Relaxed structures from a DFT study of these cases:
- a single Cu adatom on a free monolayer of MoS2, with one top S in 16 missing
- a 2-atom Cu cluster on a free monolayer of MoS2, with one top S in 16 missing
- a 3-atom Cu cluster on a free monolayer of MoS2, with one top S in 16 missing
- a 4-atom Cu cluster on a free monolayer of MoS2, with one top S in 16 missing
- a 5-atom Cu cluster on a free monolayer of MoS2, with one top S in 16 missing
- a 6-atom Cu cluster on a free monolayer of MoS2, with one top S in 16 missing

They can include metastable forms and reference structures, such as a clean host or a free molecule. Learned potentials proposed many of the starting structures, and made any amorphous part.

A slab (Cu3Mo16S31, net moment 1 μB), relaxed in r2SCAN+rVV10 with the first atom held:
50
Lattice="12.6927 0 0 -6.3464 10.9922 0 0 0 21.7" pbc="T T F"
S 1.587 0.916 2.052
S 6.343 9.124 1.998
S 4.752 0.89 2.111
S 7.918 0.886 2.117
S 11.082 0.888 2.069
S -0.019 3.643 2.089
S 3.165 3.63 2.102
S 6.332 3.626 2.111
S 9.496 3.624 2.106
S -1.602 6.382 2.093
S 1.563 6.381 2.089
S 4.726 6.354 2.052
S 7.927 6.365 2.066
S -3.169 9.131 2.066
S -0.01 9.143 2.106
S 3.152 9.137 2.069
Mo 6.294 7.314 3.537
Mo -4.806 10.071 3.537
Mo -0.01 1.795 3.632
Mo 1.573 4.55 3.648
Mo -3.199 7.305 3.636
Mo 3.167 7.298 3.632
Mo 4.799 10.015 3.556
Mo 3.159 1.801 3.657
Mo 6.333 1.802 3.675
Mo 9.506 1.793 3.664
Mo 4.746 4.55 3.657
Mo 7.911 4.548 3.657
Mo -1.606 4.55 3.65
Mo -0.017 7.303 3.65
Mo 1.581 10.05 3.664
Mo -1.603 10.053 3.657
S 11.143 0.834 5.192
S 1.531 0.858 5.201
S 4.738 0.883 5.221
S 7.927 0.881 5.226
S -0.017 3.63 5.193
S 3.154 3.637 5.213
S 6.331 3.642 5.221
S 9.507 3.636 5.215
S -1.61 6.387 5.196
S 1.574 6.386 5.193
S 4.748 6.432 5.201
S 7.88 6.443 5.177
S -3.259 9.133 5.178
S -0.015 9.128 5.215
S 3.23 9.111 5.192
Cu 6.327 7.777 6.236
Cu -5.191 9.812 6.236
Cu 5.168 9.803 6.241

A slab (Cu3Mo16S31, net moment 3 μB), relaxed in r2SCAN+rVV10 with the first atom held:
50
Lattice="12.6927 0 0 -6.3464 10.9922 0 0 0 21.7" pbc="T T F"
S 1.587 0.916 2.052
S 4.761 0.908 2.031
S 7.944 0.908 2.031
S 3.177 3.66 2.037
S 6.353 3.664 2.031
S 9.529 3.66 2.037
S 0.007 9.152 2.037
S 11.118 0.917 2.052
S 0.006 3.647 2.06
S -1.59 6.413 2.061
S 1.604 6.413 2.06
S 4.758 6.408 2.053
S 7.948 6.408 2.053
S -3.164 9.147 2.053
S 3.177 9.147 2.052
S 6.354 9.154 2.139
Mo 0.006 1.827 3.626
Mo 3.186 1.836 3.593
Mo 6.353 1.827 3.579
Mo 9.52 1.837 3.593
Mo -1.58 4.575 3.606
Mo 1.593 4.574 3.606
Mo 4.761 4.564 3.593
Mo 7.945 4.564 3.593
Mo -3.167 7.323 3.627
Mo 0.007 7.323 3.606
Mo 3.179 7.323 3.627
Mo 6.353 7.278 3.602
Mo -4.715 10.093 3.602
Mo -1.568 10.071 3.593
Mo 1.582 10.072 3.593
Mo 4.728 10.093 3.602
S 4.782 0.919 5.137
S 7.925 0.919 5.137
S 6.353 3.641 5.137
S 1.624 0.941 5.204
S 11.082 0.941 5.205
S 0.007 3.667 5.166
S 3.181 3.658 5.154
S 9.525 3.658 5.154
S -1.573 6.403 5.167
S 1.586 6.402 5.167
S 4.755 6.365 5.205
S 7.951 6.365 5.205
S -3.125 9.166 5.205
S 0.007 9.156 5.154
S 3.138 9.166 5.205
Cu 5.187 8.481 5.857
Cu 7.519 8.481 5.856
Cu 6.353 10.501 5.857

A slab (Cu3Mo16S31, net moment 1 μB), relaxed in r2SCAN+rVV10 with the first atom held:
50
Lattice="12.6927 0 0 -6.3464 10.9922 0 0 0 21.7" pbc="T T F"
S 1.587 0.916 2.052
S 7.936 6.391 2.027
S -3.154 9.164 2.025
S 6.327 9.17 2.034
S 4.76 0.916 2.091
S 7.925 0.918 2.092
S 11.096 0.918 2.08
S 0.004 3.654 2.081
S 3.179 3.659 2.085
S 6.344 3.661 2.091
S 9.513 3.658 2.085
S -1.57 6.4 2.068
S 1.595 6.409 2.081
S 4.758 6.409 2.053
S 0 9.165 2.084
S 3.163 9.163 2.079
Mo 0.004 1.816 3.633
Mo 3.167 1.82 3.636
Mo 9.508 1.833 3.644
Mo -1.586 4.573 3.632
Mo 1.59 4.575 3.636
Mo 4.764 4.588 3.636
Mo 7.931 4.592 3.636
Mo -3.181 7.33 3.594
Mo 0.004 7.327 3.632
Mo 3.186 7.329 3.633
Mo 6.395 7.348 3.555
Mo -4.751 10.02 3.553
Mo -1.599 10.068 3.635
Mo 1.578 10.082 3.645
Mo 4.762 10.069 3.592
Mo 6.342 1.832 3.651
S 1.563 0.832 5.151
S 4.746 0.907 5.196
S 7.927 0.917 5.205
S 11.121 0.917 5.202
S 0.006 3.656 5.186
S 3.174 3.661 5.192
S 6.345 3.677 5.196
S 9.515 3.676 5.194
S -1.597 6.415 5.169
S 1.594 6.406 5.186
S 4.817 6.471 5.152
S 7.922 6.483 5.173
S -3.24 9.13 5.173
S 3.175 9.14 5.204
S -0.015 9.154 5.194
Cu 6.767 8.917 5.606
Cu 4.852 10.018 6.392
Cu 6.362 9.163 7.883

A slab (Cu3Mo16S31, net moment 1 μB), relaxed in PBEsol with the first atom held:
50
Lattice="12.6927 0 0 -6.3464 10.9922 0 0 0 21.7" pbc="T T F"
S 1.587 0.916 2.052
S 6.338 9.121 1.992
S 4.749 0.888 2.116
S 7.917 0.882 2.126
S 11.075 0.874 2.081
S -0.025 3.642 2.09
S 3.161 3.627 2.104
S 6.328 3.622 2.116
S 9.489 3.618 2.113
S 4.722 6.346 2.051
S -1.609 6.382 2.095
S 1.556 6.38 2.09
S 7.915 6.363 2.071
S -3.177 9.135 2.071
S -0.013 9.145 2.113
S 3.156 9.143 2.081
Mo 6.28 7.317 3.527
Mo -4.821 10.073 3.527
Mo -0.012 1.792 3.623
Mo -1.612 4.549 3.645
Mo 1.567 4.548 3.64
Mo -3.209 7.306 3.63
Mo -0.023 7.301 3.645
Mo 3.164 7.294 3.623
Mo 4.815 10.001 3.566
Mo 3.154 1.8 3.653
Mo 6.33 1.798 3.673
Mo 9.504 1.788 3.667
Mo 4.74 4.547 3.653
Mo 7.905 4.548 3.656
Mo 1.579 10.047 3.667
Mo -1.61 10.052 3.656
S 11.147 0.829 5.181
S 1.523 0.856 5.185
S 4.732 0.882 5.21
S 7.922 0.879 5.219
S -0.022 3.627 5.178
S 3.147 3.636 5.199
S 6.324 3.64 5.209
S 9.503 3.636 5.204
S -1.619 6.387 5.181
S 1.57 6.384 5.178
S 4.743 6.432 5.185
S 7.865 6.45 5.159
S -3.277 9.134 5.159
S -0.022 9.124 5.204
S 3.231 9.104 5.181
Cu 6.315 7.78 6.198
Cu -5.204 9.813 6.199
Cu 5.158 9.803 6.228

A slab (Cu3Mo16S31, net moment 1 μB), relaxed in rev-vdW-DF2 with the first atom held:
50
Lattice="12.6927 0 0 -6.3464 10.9922 0 0 0 21.7" pbc="T T F"
S 1.587 0.916 2.052
S 6.339 9.131 1.999
S 4.751 0.896 2.107
S 7.92 0.89 2.117
S 11.081 0.879 2.08
S -0.022 3.649 2.084
S 3.162 3.637 2.096
S 6.33 3.632 2.107
S 9.493 3.629 2.104
S -1.609 6.392 2.089
S 1.559 6.39 2.084
S 4.729 6.362 2.052
S 7.913 6.378 2.07
S -3.181 9.145 2.07
S -0.011 9.151 2.104
S 3.164 9.151 2.08
Mo -0.009 1.802 3.64
Mo -3.207 7.314 3.644
Mo 3.165 7.301 3.64
Mo 6.281 7.332 3.558
Mo 4.819 10.009 3.594
Mo -4.824 10.081 3.558
Mo 3.158 1.809 3.664
Mo 6.332 1.807 3.682
Mo 9.506 1.799 3.678
Mo -1.61 4.558 3.658
Mo 1.569 4.557 3.653
Mo 4.742 4.555 3.665
Mo 7.907 4.555 3.666
Mo -0.021 7.31 3.658
Mo -1.606 10.061 3.666
Mo 1.58 10.056 3.678
S 11.144 0.847 5.216
S 1.531 0.874 5.222
S 4.736 0.891 5.24
S 7.924 0.888 5.249
S -0.02 3.639 5.212
S 3.15 3.644 5.231
S 6.327 3.648 5.24
S 9.505 3.645 5.236
S -1.617 6.396 5.215
S 1.57 6.392 5.212
S 4.739 6.432 5.222
S 7.873 6.45 5.194
S -3.264 9.143 5.194
S -0.019 9.133 5.236
S 3.224 9.112 5.216
Cu 6.318 7.779 6.308
Cu -5.192 9.826 6.308
Cu 5.153 9.817 6.332

A slab (Cu3Mo16S31, net moment 1 μB), relaxed in PBEsol with the first atom held:
50
Lattice="12.6927 0 0 -6.3464 10.9922 0 0 0 21.7" pbc="T T F"
S 1.587 0.916 2.052
S 7.939 6.388 2.021
S -3.149 9.166 2.02
S 6.327 9.171 2.041
S 4.759 0.917 2.088
S 7.926 0.92 2.09
S 11.095 0.913 2.085
S 0.007 3.652 2.079
S 3.18 3.659 2.083
S 6.345 3.663 2.089
S 9.515 3.657 2.081
S -1.565 6.399 2.062
S 1.6 6.411 2.078
S 4.761 6.411 2.052
S 0.004 9.167 2.08
S 3.169 9.17 2.084
Mo 6.401 7.343 3.546
Mo -4.744 10.021 3.545
Mo 0.002 1.816 3.626
Mo 3.167 1.822 3.627
Mo 6.342 1.834 3.639
Mo 9.508 1.834 3.636
Mo -1.584 4.573 3.62
Mo 1.592 4.576 3.625
Mo 4.765 4.59 3.627
Mo 7.935 4.592 3.624
Mo -3.178 7.331 3.579
Mo 0.007 7.328 3.619
Mo 3.187 7.333 3.625
Mo -1.596 10.067 3.624
Mo 1.578 10.084 3.636
Mo 4.763 10.071 3.596
S 1.565 0.831 5.133
S -1.596 6.417 5.147
S 4.821 6.473 5.133
S 4.748 0.907 5.176
S 7.925 0.92 5.187
S 11.118 0.926 5.187
S 0.007 3.659 5.167
S 3.175 3.662 5.174
S 6.347 3.678 5.177
S 9.518 3.679 5.175
S 1.594 6.407 5.167
S 7.93 6.484 5.153
S -3.236 9.126 5.153
S 3.168 9.142 5.188
S -0.015 9.153 5.175
Cu 6.762 8.921 5.576
Cu 4.844 10.025 6.359
Cu 6.351 9.168 7.852

A slab (Cu3Mo16S31, net moment 1 μB), relaxed in rev-vdW-DF2 with the first atom held:
50
Lattice="12.6927 0 0 -6.3464 10.9922 0 0 0 21.7" pbc="T T F"
S 1.587 0.916 2.052
S 7.938 6.397 2.021
S -3.153 9.167 2.02
S 6.328 9.174 2.039
S 4.757 0.922 2.084
S 7.925 0.924 2.083
S 11.096 0.915 2.081
S 0.009 3.655 2.077
S 3.18 3.663 2.082
S 6.342 3.668 2.084
S 9.516 3.661 2.076
S -1.567 6.402 2.06
S 1.601 6.412 2.076
S 4.764 6.417 2.053
S 0.003 9.169 2.075
S 3.171 9.174 2.08
Mo 0.002 1.819 3.642
Mo 3.167 1.825 3.644
Mo 9.507 1.839 3.649
Mo -1.583 4.576 3.637
Mo 1.592 4.579 3.644
Mo 4.765 4.594 3.645
Mo 7.935 4.596 3.638
Mo -3.176 7.333 3.6
Mo 0.008 7.331 3.635
Mo 3.187 7.337 3.642
Mo 6.401 7.351 3.569
Mo -4.747 10.022 3.567
Mo -1.596 10.071 3.638
Mo 1.577 10.088 3.648
Mo 4.765 10.073 3.616
Mo 6.341 1.838 3.654
S 1.563 0.836 5.173
S 4.748 0.91 5.212
S 7.924 0.923 5.221
S 11.114 0.931 5.221
S 0.007 3.66 5.204
S 3.176 3.665 5.212
S 6.348 3.681 5.212
S 9.516 3.682 5.209
S -1.592 6.418 5.185
S 1.595 6.412 5.204
S 4.819 6.478 5.173
S 7.933 6.478 5.189
S -3.227 9.132 5.189
S 3.165 9.148 5.222
S -0.014 9.157 5.208
Cu 6.692 8.965 5.604
Cu 4.789 10.06 6.499
Cu 6.358 9.159 7.936

A slab (Cu4Mo16S31, net moment 2 μB), relaxed in r2SCAN+rVV10 with the first atom held:
51
Lattice="12.6927 0 0 -6.3464 10.9922 0 0 0 21.7" pbc="T T F"
S 1.587 0.916 2.052
S -3.156 9.12 2.048
S 6.333 9.129 2.025
S 4.751 0.892 2.097
S 7.917 0.89 2.095
S 11.082 0.913 2.054
S -0.011 3.639 2.071
S 3.176 3.634 2.091
S 6.333 3.632 2.101
S 9.491 3.635 2.087
S -1.595 6.377 2.07
S 1.571 6.375 2.074
S 4.736 6.368 2.065
S 7.929 6.368 2.063
S -0.013 9.146 2.088
S 3.132 9.118 2.052
Mo -4.768 10.042 3.532
Mo 4.745 10.041 3.535
Mo -0.011 1.806 3.618
Mo 3.167 1.809 3.647
Mo 9.5 1.808 3.643
Mo -1.599 4.548 3.631
Mo 1.575 4.548 3.636
Mo -3.18 7.294 3.623
Mo -0.012 7.298 3.629
Mo 3.158 7.293 3.628
Mo 6.334 7.312 3.556
Mo -1.603 10.05 3.645
Mo 1.577 10.05 3.646
Mo 6.335 1.801 3.658
Mo 4.753 4.551 3.653
Mo 7.914 4.552 3.65
S 1.544 0.845 5.181
S 11.12 0.85 5.181
S 4.746 0.884 5.207
S 7.924 0.883 5.207
S -0.014 3.633 5.184
S 3.156 3.641 5.205
S 6.334 3.637 5.211
S 9.511 3.641 5.199
S -1.593 6.379 5.179
S 1.566 6.38 5.183
S 4.748 6.425 5.199
S 7.92 6.426 5.195
S -3.227 9.101 5.184
S -0.014 9.124 5.197
S 3.198 9.101 5.187
Cu 6.329 7.671 6.244
Cu -5.171 9.687 6.182
Cu 5.13 9.69 6.199
Cu -0.013 0.558 6.968

A slab (Cu4Mo16S31, net moment 2 μB), relaxed in r2SCAN+rVV10 with the first atom held:
51
Lattice="12.6927 0 0 -6.3464 10.9922 0 0 0 21.7" pbc="T T F"
S 1.587 0.916 2.052
S -3.125 9.071 2.04
S 4.756 0.861 2.119
S 7.924 0.852 2.128
S 11.081 0.876 2.084
S -0.014 3.622 2.11
S 3.167 3.603 2.117
S 6.342 3.598 2.129
S 9.5 3.606 2.126
S -1.589 6.349 2.118
S 1.576 6.35 2.121
S 4.732 6.334 2.109
S 7.929 6.333 2.108
S 0.007 9.098 2.118
S 3.145 9.087 2.104
S 6.339 9.083 2.062
Mo -4.717 10.035 3.515
Mo -0.013 1.776 3.642
Mo 6.34 7.257 3.616
Mo 4.758 10.021 3.591
Mo 3.16 1.778 3.668
Mo 6.339 1.767 3.682
Mo 9.506 1.775 3.675
Mo -1.599 4.521 3.676
Mo 1.577 4.519 3.676
Mo 4.748 4.502 3.677
Mo 7.92 4.517 3.689
Mo -3.183 7.275 3.659
Mo -0.007 7.267 3.677
Mo 3.16 7.263 3.681
Mo -1.592 10.007 3.657
Mo 1.58 10.016 3.683
S 1.532 0.785 5.195
S 4.743 0.843 5.218
S 11.127 0.819 5.213
S 7.925 0.854 5.237
S -0.012 3.591 5.219
S 3.155 3.592 5.233
S 6.334 3.594 5.238
S 9.513 3.603 5.238
S 1.571 6.349 5.233
S 4.737 6.34 5.229
S -1.603 6.36 5.222
S -3.246 9.114 5.175
S -0.018 9.1 5.232
S 3.222 9.097 5.224
S 7.916 6.385 5.253
Cu 6.56 9.186 5.361
Cu 6.247 7.281 6.58
Cu -6.285 10.96 6.803
Cu 4.79 9.199 6.887

A slab (Cu4Mo16S31, net moment 2 μB), relaxed in r2SCAN+rVV10 with the first atom held:
51
Lattice="12.6927 0 0 -6.3464 10.9922 0 0 0 21.7" pbc="T T F"
S 1.587 0.916 2.052
S 4.759 0.912 2.036
S 7.939 0.91 2.034
S 3.178 3.659 2.041
S 6.347 3.663 2.036
S 9.52 3.66 2.036
S 7.938 6.411 2.05
S -3.172 9.153 2.05
S 0.002 9.159 2.036
S 11.114 0.915 2.052
S 0.004 3.65 2.054
S -1.594 6.414 2.051
S 1.599 6.412 2.054
S 4.758 6.408 2.053
S 3.176 9.15 2.052
S 6.348 9.157 2.118
Mo 0.005 1.831 3.617
Mo 3.182 1.837 3.599
Mo 6.351 1.827 3.586
Mo 9.517 1.836 3.594
Mo -1.584 4.576 3.6
Mo 1.59 4.576 3.603
Mo 4.758 4.566 3.6
Mo 7.939 4.567 3.594
Mo -3.169 7.323 3.614
Mo 0.003 7.324 3.6
Mo 3.175 7.321 3.618
Mo 6.348 7.295 3.6
Mo -4.733 10.088 3.6
Mo -1.575 10.074 3.594
Mo 1.58 10.073 3.594
Mo 4.739 10.086 3.6
S 4.776 0.918 5.143
S 7.926 0.918 5.141
S 6.351 3.645 5.143
S 1.607 0.932 5.198
S 11.09 0.934 5.196
S 0.001 3.668 5.161
S 3.173 3.661 5.159
S 9.523 3.661 5.152
S -1.578 6.405 5.159
S 1.581 6.406 5.161
S 4.754 6.383 5.199
S 7.944 6.383 5.194
S -3.144 9.161 5.194
S 0.002 9.156 5.152
S 3.147 9.162 5.196
Cu 5.17 8.478 5.931
Cu 7.522 8.479 5.924
Cu 6.349 10.518 5.935
Cu 6.35 9.154 7.87

A slab (Cu4Mo16S31, net moment 2 μB), relaxed in r2SCAN+rVV10 with the first atom held:
51
Lattice="12.6927 0 0 -6.3464 10.9922 0 0 0 21.7" pbc="T T F"
S 1.587 0.916 2.052
S 11.101 0.964 2.03
S 3.172 3.651 2.049
S 1.567 6.395 2.04
S 4.734 6.377 1.982
S 7.977 6.376 2.032
S 3.133 9.146 1.981
S 6.354 9.158 1.997
S 4.768 0.914 2.059
S 7.937 0.923 2.066
S -0.007 3.658 2.063
S 6.359 3.656 2.067
S 9.515 3.656 2.076
S -1.589 6.399 2.064
S -3.163 9.148 2.054
S -0.006 9.156 2.051
Mo 6.332 7.294 3.486
Mo 4.726 10.072 3.484
Mo -0.001 1.827 3.619
Mo 3.188 1.828 3.611
Mo 6.349 1.827 3.623
Mo 9.519 1.832 3.629
Mo -1.587 4.573 3.627
Mo 1.586 4.572 3.608
Mo 4.757 4.581 3.595
Mo 7.938 4.571 3.63
Mo -3.171 7.319 3.622
Mo -0.002 7.322 3.609
Mo 3.174 7.323 3.563
Mo -4.769 10.063 3.558
Mo -1.576 10.081 3.612
Mo 1.591 10.064 3.595
S 1.603 6.415 5.144
S 4.783 6.465 5.118
S 3.236 9.145 5.118
S 11.139 0.838 5.161
S 1.588 0.915 5.172
S 4.764 0.913 5.173
S 7.934 0.895 5.168
S 0.005 3.662 5.172
S 3.181 3.671 5.162
S 6.334 3.667 5.169
S 9.522 3.659 5.19
S -1.579 6.406 5.173
S 7.887 6.47 5.163
S -3.167 9.152 5.174
S 0.017 9.154 5.163
Cu 6.045 8.982 5.345
Cu -4.805 10.045 6.425
Cu 7.3 7.822 6.887
Cu 5.668 10.648 6.888

A slab (Cu4Mo16S31, net moment 2 μB), relaxed in r2SCAN+rVV10 with the first atom held:
51
Lattice="12.6927 0 0 -6.3464 10.9922 0 0 0 21.7" pbc="T T F"
S 1.587 0.916 2.052
S 6.341 9.135 2.027
S 4.758 0.892 2.095
S 7.924 0.892 2.095
S 11.094 0.915 2.053
S -0.006 3.645 2.072
S 3.178 3.633 2.087
S 6.341 3.634 2.095
S 9.504 3.632 2.087
S -1.587 6.383 2.072
S 1.575 6.383 2.072
S 4.735 6.369 2.054
S 7.946 6.369 2.053
S -3.154 9.127 2.052
S -0.005 9.146 2.087
S 3.143 9.127 2.053
Mo 6.341 7.303 3.542
Mo -4.765 10.051 3.541
Mo 4.754 10.05 3.542
Mo -0.005 1.811 3.623
Mo 3.17 1.803 3.643
Mo 9.512 1.803 3.643
Mo -1.593 4.554 3.632
Mo 1.581 4.554 3.632
Mo 4.758 4.554 3.644
Mo 7.923 4.554 3.643
Mo -3.175 7.3 3.624
Mo -0.006 7.303 3.632
Mo 3.163 7.3 3.624
Mo -1.594 10.054 3.643
Mo 1.583 10.054 3.643
Mo 6.341 1.806 3.656
S 1.544 0.866 5.183
S 4.749 0.887 5.204
S 7.932 0.887 5.204
S 11.137 0.867 5.183
S -0.005 3.643 5.181
S 3.164 3.64 5.196
S 6.341 3.643 5.205
S 9.517 3.64 5.196
S -1.588 6.384 5.181
S 1.577 6.383 5.181
S 4.756 6.429 5.184
S 7.925 6.43 5.183
S -3.218 9.115 5.183
S -0.006 9.13 5.196
S 3.205 9.114 5.183
Cu 6.338 7.749 6.178
Cu -5.16 9.821 6.17
Cu 5.143 9.822 6.174
Cu 6.341 9.135 8.079

A slab (Cu4Mo16S31, net moment 2 μB), relaxed in r2SCAN+rVV10 with the first atom held:
51
Lattice="12.6927 0 0 -6.3464 10.9922 0 0 0 21.7" pbc="T T F"
S 1.587 0.916 2.052
S 4.761 0.912 2.032
S 7.943 0.912 2.032
S 3.179 3.662 2.037
S 6.352 3.667 2.032
S 9.526 3.663 2.037
S 0.006 9.159 2.037
S 11.117 0.916 2.052
S 0.006 3.651 2.055
S -1.591 6.417 2.056
S 1.603 6.416 2.056
S 4.761 6.414 2.053
S 7.944 6.414 2.052
S -3.167 9.153 2.052
S 3.18 9.153 2.052
S 6.353 9.158 2.127
Mo 0.006 1.832 3.619
Mo 3.185 1.838 3.593
Mo 6.352 1.831 3.582
Mo 9.52 1.838 3.593
Mo -1.581 4.579 3.602
Mo 1.593 4.578 3.603
Mo 4.762 4.569 3.593
Mo 7.943 4.569 3.593
Mo -3.166 7.326 3.619
Mo 0.006 7.327 3.603
Mo 3.178 7.326 3.619
Mo 6.353 7.295 3.603
Mo -4.726 10.09 3.603
Mo -1.571 10.076 3.593
Mo 1.583 10.076 3.593
Mo 4.739 10.09 3.603
S 4.779 0.922 5.138
S 7.926 0.922 5.138
S 6.353 3.647 5.138
S 1.615 0.938 5.198
S 11.089 0.938 5.198
S 0.006 3.67 5.162
S 3.18 3.662 5.152
S 9.525 3.662 5.152
S -1.574 6.407 5.162
S 1.586 6.407 5.162
S 4.757 6.379 5.198
S 7.948 6.379 5.198
S -3.135 9.167 5.198
S 0.006 9.159 5.152
S 3.148 9.167 5.198
Cu 5.175 8.479 5.905
Cu 7.528 8.48 5.903
Cu 6.352 10.518 5.906
Cu 6.353 9.158 7.851

A slab (Cu4Mo16S31, net moment 2 μB), relaxed in PBEsol with the first atom held:
51
Lattice="12.6927 0 0 -6.3464 10.9922 0 0 0 21.7" pbc="T T F"
S 1.587 0.916 2.052
S 4.766 0.916 2.046
S 11.101 0.963 2.025
S -0.008 3.658 2.049
S 3.171 3.653 2.037
S -1.593 6.403 2.049
S 1.568 6.398 2.026
S 4.736 6.38 1.973
S 7.974 6.379 2.024
S -0.007 9.159 2.037
S 3.137 9.15 1.974
S 6.357 9.163 2.007
S 7.936 0.925 2.052
S 6.358 3.657 2.052
S 9.515 3.658 2.059
S -3.169 9.155 2.052
Mo 3.174 7.325 3.545
Mo 6.328 7.291 3.478
Mo 4.722 10.074 3.479
Mo -0.002 1.832 3.605
Mo 3.188 1.833 3.594
Mo 6.348 1.829 3.601
Mo 9.517 1.836 3.608
Mo -1.588 4.576 3.603
Mo 1.585 4.575 3.585
Mo 4.755 4.583 3.574
Mo 7.938 4.571 3.607
Mo -3.171 7.321 3.605
Mo -0.003 7.324 3.585
Mo -4.765 10.07 3.558
Mo -1.575 10.083 3.594
Mo 1.59 10.066 3.575
S 11.131 0.849 5.132
S 4.766 0.916 5.146
S 7.932 0.897 5.138
S 0.004 3.67 5.143
S 3.181 3.677 5.133
S 6.332 3.668 5.138
S -1.576 6.407 5.144
S 1.601 6.417 5.114
S 4.778 6.463 5.093
S 7.89 6.462 5.132
S 3.229 9.145 5.094
S 0.018 9.155 5.133
S 1.59 0.932 5.152
S 9.522 3.662 5.159
S -3.155 9.15 5.152
Cu 6.059 8.989 5.316
Cu -4.782 10.06 6.376
Cu 7.358 7.828 6.824
Cu 5.701 10.695 6.823

A slab (Cu4Mo16S31, net moment 2 μB), relaxed in rev-vdW-DF2 with the first atom held:
51
Lattice="12.6927 0 0 -6.3464 10.9922 0 0 0 21.7" pbc="T T F"
S 1.587 0.916 2.052
S 4.768 0.917 2.048
S 11.102 0.957 2.028
S 3.171 3.654 2.041
S 1.566 6.396 2.032
S 4.739 6.382 1.979
S 7.969 6.383 2.028
S -0.006 9.157 2.041
S 3.14 9.151 1.979
S 6.355 9.161 2.007
S 7.937 0.924 2.057
S -0.008 3.657 2.055
S 6.359 3.658 2.057
S 9.516 3.658 2.065
S -1.593 6.402 2.055
S -3.168 9.153 2.052
Mo 6.328 7.298 3.506
Mo 4.728 10.07 3.506
Mo -0.001 1.828 3.627
Mo 3.189 1.832 3.614
Mo 6.349 1.829 3.625
Mo 9.52 1.833 3.631
Mo -1.588 4.575 3.629
Mo 1.584 4.573 3.611
Mo 4.756 4.583 3.598
Mo 7.938 4.573 3.631
Mo -3.173 7.322 3.627
Mo -0.004 7.324 3.611
Mo 3.173 7.324 3.568
Mo -4.767 10.068 3.577
Mo -1.575 10.084 3.614
Mo 1.59 10.066 3.598
S 4.775 6.461 5.137
S 3.227 9.143 5.137
S 11.135 0.844 5.178
S 1.592 0.925 5.188
S 4.766 0.915 5.187
S 7.934 0.897 5.182
S 0.004 3.666 5.188
S 3.181 3.674 5.176
S 6.334 3.669 5.181
S 9.521 3.661 5.203
S -1.579 6.408 5.188
S 1.601 6.416 5.158
S 7.888 6.467 5.178
S -3.158 9.154 5.189
S 0.017 9.156 5.176
Cu 6.073 8.999 5.378
Cu -4.776 10.062 6.493
Cu 7.321 7.81 6.962
Cu 5.669 10.674 6.962

A slab (Cu4Mo16S31, net moment 2 μB), relaxed in PBEsol with the first atom held:
51
Lattice="12.6927 0 0 -6.3464 10.9922 0 0 0 21.7" pbc="T T F"
S 1.587 0.916 2.052
S 6.34 9.139 2.038
S 4.757 0.897 2.089
S 7.923 0.897 2.089
S 11.091 0.916 2.053
S -0.008 3.649 2.066
S 3.177 3.637 2.082
S 6.339 3.638 2.089
S 9.504 3.637 2.082
S -1.588 6.387 2.066
S 1.574 6.388 2.065
S 4.738 6.373 2.053
S 7.941 6.374 2.053
S -3.157 9.134 2.053
S 3.144 9.134 2.053
S -0.007 9.15 2.082
Mo 6.34 7.304 3.54
Mo -4.763 10.056 3.539
Mo 4.75 10.056 3.539
Mo -0.007 1.816 3.612
Mo 3.169 1.808 3.631
Mo 6.34 1.81 3.642
Mo 9.51 1.808 3.632
Mo -1.593 4.559 3.621
Mo 1.58 4.559 3.618
Mo 4.756 4.557 3.632
Mo 7.923 4.558 3.63
Mo -3.175 7.304 3.613
Mo -0.007 7.306 3.619
Mo 3.162 7.304 3.612
Mo -1.594 10.058 3.631
Mo 1.58 10.058 3.631
S 1.543 0.875 5.162
S 4.75 0.892 5.183
S 7.929 0.892 5.183
S 11.136 0.875 5.162
S -0.006 3.648 5.16
S 3.162 3.645 5.174
S 6.34 3.646 5.183
S 9.516 3.645 5.175
S -1.588 6.389 5.16
S 1.575 6.387 5.16
S 4.751 6.431 5.162
S 7.928 6.431 5.162
S -3.215 9.117 5.162
S -0.007 9.134 5.175
S 3.2 9.117 5.162
Cu 6.338 7.755 6.133
Cu -5.159 9.827 6.129
Cu 5.142 9.828 6.132
Cu 6.34 9.139 8.038

A slab (Cu4Mo16S31, net moment 2 μB), relaxed in rev-vdW-DF2 with the first atom held:
51
Lattice="12.6927 0 0 -6.3464 10.9922 0 0 0 21.7" pbc="T T F"
S 1.587 0.916 2.052
S 6.342 9.148 2.047
S 4.758 0.904 2.077
S 7.928 0.905 2.078
S 11.097 0.917 2.054
S 3.182 3.646 2.07
S 9.505 3.645 2.071
S -0.006 3.651 2.056
S 6.341 3.65 2.078
S -1.593 6.4 2.057
S 1.584 6.401 2.057
S 4.745 6.389 2.055
S 7.939 6.39 2.054
S -3.163 9.144 2.054
S 3.154 9.144 2.054
S -0.005 9.161 2.071
Mo -0.004 1.824 3.629
Mo 3.173 1.818 3.64
Mo 6.342 1.82 3.648
Mo 9.511 1.818 3.642
Mo -1.591 4.568 3.626
Mo 1.583 4.568 3.624
Mo 4.759 4.565 3.643
Mo 7.925 4.565 3.641
Mo -3.174 7.313 3.632
Mo -0.004 7.316 3.625
Mo 3.165 7.314 3.631
Mo 6.342 7.319 3.573
Mo -4.766 10.062 3.572
Mo -1.591 10.068 3.642
Mo 1.582 10.069 3.642
Mo 4.758 10.062 3.572
S 1.554 0.899 5.201
S 4.754 0.904 5.212
S 7.929 0.903 5.212
S 11.132 0.899 5.202
S -0.003 3.663 5.189
S 3.161 3.654 5.203
S 6.343 3.652 5.213
S 9.521 3.656 5.204
S -1.579 6.394 5.191
S 1.571 6.393 5.19
S 4.745 6.427 5.203
S 7.938 6.426 5.203
S -3.196 9.125 5.203
S -0.004 9.14 5.204
S 3.187 9.126 5.202
Cu 6.341 7.753 6.217
Cu -5.148 9.842 6.211
Cu 5.135 9.842 6.214
Cu 6.342 9.149 8.151
